Relaxed structures: Pnma GeSe(100) on Cmcm InPO4(001)

5 cells of GeSe(100) on 4 of InPO4(001), with [021] along [310]; the film is strained by +1.4% and −3.4% in the plane and +0.8% along its normal. The learned potential PET-MAD placed the film on the substrate, for up to three pairs of terminations. DFT then relaxed up to 6 Å on each side of the interface, with the rest of the substrate held and the rest of the film rigid, and the same atoms of each slab alone.

The interface (50 Ge, 24 In, 96 O, 24 P and 50 Se atoms), relaxed in r2SCAN+rVV10:
244
Lattice="1.1544 8.8514 0 -9.5663 0 0 0 0 60.48" pbc="T T F"
O -6.561 1.025 6.771
O -1.778 1.025 6.771
O -8.407 6.479 6.803
O -3.624 6.479 6.803
In -3.945 8.495 7.013
In 0.838 8.495 7.013
P -7.197 1.517 8.134
P -2.413 1.517 8.134
O -7.455 2.999 8.133
O -2.672 2.999 8.133
O -5.431 5.176 8.102
O -0.648 5.176 8.102
O -8.552 0.695 8.216
O -3.768 0.695 8.216
P -4.228 6.065 8.233
P 0.555 6.065 8.233
O -4.652 7.515 8.73
O 0.131 7.515 8.73
O -8.003 5.602 9.246
O -3.22 5.602 9.246
O -6.36 1.171 9.349
O -1.577 1.171 9.349
In -6.571 4.239 9.696
In -1.788 4.239 9.696
In -3.681 8.835 10.129
In 1.102 8.835 10.129
O -4.877 3.297 10.367
O -0.094 3.297 10.367
O -6.724 7.788 10.433
O -1.941 7.788 10.433
O -7.556 3.411 11.631
O -2.773 3.411 11.631
O -6.063 5.688 11.624
O -1.28 5.688 11.624
O -9.002 1.304 11.694
O -4.219 1.304 11.694
P -9.02 2.881 11.677
P -4.236 2.881 11.677
P -6.083 7.236 11.689
P -1.3 7.236 11.689
O -4.603 7.783 11.737
O 0.18 7.783 11.737
O -4.902 3.288 12.976
O -0.119 3.288 12.976
O -6.717 7.714 12.976
O -1.933 7.714 12.976
In -4.783 0 13.382
In 0 0 13.382
In -6.598 4.426 13.382
In -1.814 4.426 13.382
O -6.479 1.137 13.787
O -1.695 1.137 13.787
O -8.293 5.563 13.787
O -3.51 5.563 13.787
O -8.596 1.025 15.077
O -3.813 1.025 15.077
P -7.132 1.576 15.077
P -2.349 1.576 15.077
O -7.178 3.139 15.077
O -2.395 3.139 15.077
O -5.627 5.451 15.077
O -0.844 5.451 15.077
P -4.163 6.001 15.077
P 0.62 6.001 15.077
O -4.209 7.565 15.077
O 0.574 7.565 15.077
O -6.479 1.137 16.368
O -1.695 1.137 16.368
O -8.293 5.563 16.368
O -3.51 5.563 16.368
In -4.783 0 16.773
In 0 0 16.773
In -6.598 4.426 16.773
In -1.814 4.426 16.773
O -4.902 3.288 17.179
O -0.119 3.288 17.179
O -6.717 7.714 17.179
O -1.933 7.714 17.179
O -8.986 1.287 18.469
O -4.203 1.287 18.469
P -9.032 2.85 18.469
P -4.249 2.85 18.469
O -7.568 3.401 18.469
O -2.785 3.401 18.469
O -6.017 5.712 18.469
O -1.234 5.712 18.469
P -6.063 7.276 18.469
P -1.28 7.276 18.469
O -4.599 7.826 18.469
O 0.184 7.826 18.469
O -4.902 3.288 19.76
O -0.119 3.288 19.76
O -6.717 7.714 19.76
O -1.933 7.714 19.76
In -4.783 0 20.165
In 0 0 20.165
In -6.598 4.426 20.165
In -1.814 4.426 20.165
O -6.479 1.137 20.57
O -1.695 1.137 20.57
O -8.293 5.563 20.57
O -3.51 5.563 20.57
P 0.596 5.992 21.848
O 0.53 7.556 21.828
O -8.589 1.02 21.854
O -3.811 1.009 21.881
P -7.117 1.567 21.871
P -2.354 1.572 21.867
O -7.184 3.141 21.861
O -2.388 3.14 21.883
O -0.868 5.444 21.856
O -5.626 5.47 21.86
P -4.153 6.022 21.863
O -4.175 7.583 21.88
O -6.456 1.141 23.16
O -1.689 1.121 23.156
O -8.341 5.563 23.159
O -3.497 5.576 23.157
In -6.628 4.441 23.527
In 1.136 8.805 23.476
In -1.816 4.465 23.578
In -4.737 0.006 23.669
O -6.741 7.668 23.824
O -0.143 3.264 23.905
O -4.923 3.373 23.953
O -1.861 7.679 24.073
O -8.878 1.227 25.114
P -6.045 7.281 25.11
O -4.593 7.688 25.123
O -4.059 1.36 25.155
P -9.048 2.793 25.177
P -4.265 2.857 25.215
O -7.638 3.455 25.275
O -2.845 3.575 25.314
O -6.166 5.715 25.252
O 0.277 7.853 25.321
O -1.162 5.709 25.412
P -1.202 7.284 25.367
O -6.767 7.825 26.377
O -0.241 3.058 26.458
O -4.981 3.272 26.514
O -1.849 7.782 26.649
Ge -9.38 0.059 26.734
In -1.832 4.324 27.033
In -6.627 4.481 26.976
Ge -2.071 7.796 28.597
Se -2.344 1.403 28.852
Se -7.849 3.035 28.89
Ge -5.755 6.247 28.869
Se -4.977 8.524 28.872
Ge -4.661 2.328 29.008
Se 0.549 6.847 29.034
Ge -0.176 4.565 29.089
Se -3.689 4.836 29.066
Se -6.309 5.84 31.227
Se -8.998 0.599 31.26
Ge -1.705 1.534 31.396
Ge -7.223 3.39 31.432
Se -0.824 4.067 31.354
Ge -4.647 8.616 31.435
Se -4.989 2.225 31.493
Se -2.28 7.634 31.535
Ge -8.626 7.13 31.564
Ge -3.066 5.305 31.699
Ge -7.464 1.167 34.336
Ge -3.407 2.937 34.336
Ge -8.915 4.707 34.336
Ge -4.858 6.478 34.336
Ge -0.801 8.248 34.336
Se -4.24 0.521 34.585
Se -0.183 2.292 34.585
Se -5.692 4.062 34.585
Se -1.634 5.832 34.585
Se -7.143 7.603 34.585
Se -6.995 1.408 36.847
Se -2.938 3.179 36.847
Se -8.447 4.949 36.847
Se -4.389 6.719 36.847
Se -0.332 8.489 36.847
Ge -4.709 0.288 37.096
Ge -0.652 2.058 37.096
Ge -6.161 3.828 37.096
Ge -2.103 5.599 37.096
Ge -7.612 7.369 37.096
Ge -8.583 0.717 39.832
Ge -4.526 2.488 39.832
Ge -0.468 4.258 39.832
Ge -5.977 6.028 39.832
Ge -1.92 7.799 39.832
Se -2.24 1.363 40.086
Se -7.749 3.133 40.086
Se -3.692 4.903 40.086
Se 0.366 6.674 40.086
Se -5.143 8.444 40.086
Se -9.053 0.478 42.339
Se -4.995 2.249 42.339
Se -0.938 4.019 42.339
Se -6.447 5.789 42.339
Se -2.389 7.56 42.339
Ge -1.773 1.6 42.594
Ge -7.282 3.371 42.594
Ge -3.224 5.141 42.594
Ge 0.833 6.911 42.594
Ge -4.676 8.681 42.594
Ge -7.464 1.167 45.323
Ge -3.407 2.937 45.323
Ge -8.915 4.707 45.323
Ge -4.858 6.478 45.323
Ge -0.801 8.248 45.323
Se -4.24 0.521 45.572
Se -0.183 2.292 45.572
Se -5.692 4.062 45.572
Se -1.634 5.832 45.572
Se -7.143 7.603 45.572
Se -6.995 1.408 47.834
Se -2.938 3.179 47.834
Se -8.447 4.949 47.834
Se -4.389 6.719 47.834
Se -0.332 8.489 47.834
Ge -4.709 0.288 48.083
Ge -0.652 2.058 48.083
Ge -6.161 3.828 48.083
Ge -2.103 5.599 48.083
Ge -7.612 7.369 48.083
Ge -8.558 0.674 50.953
Ge -4.5 2.444 50.953
Ge -0.443 4.214 50.953
Ge -5.952 5.984 50.953
Ge -1.895 7.755 50.953
Se -2.197 1.337 51.136
Se -7.706 3.107 51.136
Se -3.649 4.877 51.136
Se 0.408 6.648 51.136
Se -5.101 8.418 51.136
Se -9.021 0.443 53.435
Se -4.963 2.213 53.435
Se -0.906 3.984 53.435
Se -6.415 5.754 53.435
Se -2.357 7.524 53.435
Ge -1.759 1.556 53.62
Ge -7.268 3.326 53.62
Ge -3.21 5.097 53.62
Ge 0.847 6.867 53.62
Ge -4.662 8.637 53.62

The strained slab of Pnma GeSe(100) alone (50 Ge and 50 Se atoms), relaxed in r2SCAN+rVV10:
100
Lattice="1.1544 8.8514 0 -9.5663 0 0 0 0 38.4" pbc="T T F"
Ge -8.661 0.648 6.829
Ge -4.606 2.417 6.826
Ge -0.547 4.187 6.827
Ge -6.055 5.956 6.827
Ge -1.998 7.729 6.829
Se -2.303 1.305 6.992
Se -7.811 3.074 6.992
Se -3.753 4.842 6.994
Se 0.304 6.613 6.994
Se -5.205 8.382 6.993
Se -9.108 0.418 9.311
Se -5.052 2.191 9.309
Se -0.994 3.96 9.31
Se -6.502 5.73 9.31
Se -2.445 7.5 9.311
Ge -1.842 1.533 9.496
Ge -7.353 3.303 9.496
Ge -3.294 5.073 9.497
Ge 0.764 6.843 9.497
Ge -4.744 8.614 9.496
Ge -7.535 1.089 12.329
Ge -3.477 2.859 12.329
Ge 0.58 4.629 12.329
Ge -4.928 6.4 12.329
Ge -0.871 8.17 12.329
Se -4.311 0.444 12.578
Se -0.253 2.214 12.578
Se -5.762 3.984 12.578
Se -1.705 5.755 12.578
Se -7.214 7.525 12.578
Se -7.066 1.33 14.84
Se -3.009 3.101 14.84
Se -8.517 4.871 14.84
Se -4.46 6.641 14.84
Se -0.403 8.412 14.84
Ge -4.78 0.21 15.089
Ge -0.722 1.98 15.089
Ge -6.231 3.75 15.089
Ge -2.174 5.521 15.089
Ge -7.683 7.291 15.089
Ge -8.653 0.64 17.826
Ge -4.596 2.41 17.826
Ge -0.539 4.18 17.826
Ge -6.048 5.95 17.826
Ge -1.99 7.721 17.826
Se -2.311 1.285 18.079
Se -7.82 3.055 18.079
Se -3.762 4.825 18.079
Se 0.295 6.596 18.079
Se -5.214 8.366 18.079
Se -9.123 0.401 20.333
Se -5.066 2.171 20.333
Se -1.008 3.941 20.333
Se -6.517 5.712 20.333
Se -2.46 7.482 20.333
Ge -1.843 1.522 20.588
Ge -7.352 3.293 20.588
Ge -3.295 5.063 20.588
Ge 0.763 6.833 20.588
Ge -4.746 8.604 20.588
Ge -7.535 1.089 23.317
Ge -3.477 2.859 23.317
Ge 0.58 4.629 23.317
Ge -4.928 6.4 23.317
Ge -0.871 8.17 23.317
Se -4.311 0.444 23.566
Se -0.253 2.214 23.566
Se -5.762 3.984 23.566
Se -1.705 5.755 23.566
Se -7.214 7.525 23.566
Se -7.066 1.33 25.828
Se -3.009 3.101 25.828
Se -8.517 4.871 25.828
Se -4.46 6.641 25.828
Se -0.403 8.412 25.828
Ge -4.78 0.21 26.077
Ge -0.722 1.98 26.077
Ge -6.231 3.75 26.077
Ge -2.174 5.521 26.077
Ge -7.683 7.291 26.077
Ge -8.628 0.596 28.947
Ge -4.571 2.366 28.947
Ge -0.514 4.136 28.947
Ge -6.023 5.907 28.947
Ge -1.965 7.677 28.947
Se -2.268 1.259 29.129
Se -7.777 3.029 29.129
Se -3.72 4.8 29.129
Se 0.338 6.57 29.129
Se -5.171 8.34 29.129
Se -9.091 0.365 31.429
Se -5.034 2.136 31.429
Se -0.977 3.906 31.429
Se -6.485 5.676 31.429
Se -2.428 7.447 31.429
Ge -1.829 1.478 31.613
Ge -7.338 3.248 31.613
Ge -3.281 5.019 31.613
Ge 0.777 6.789 31.613
Ge -4.732 8.559 31.613
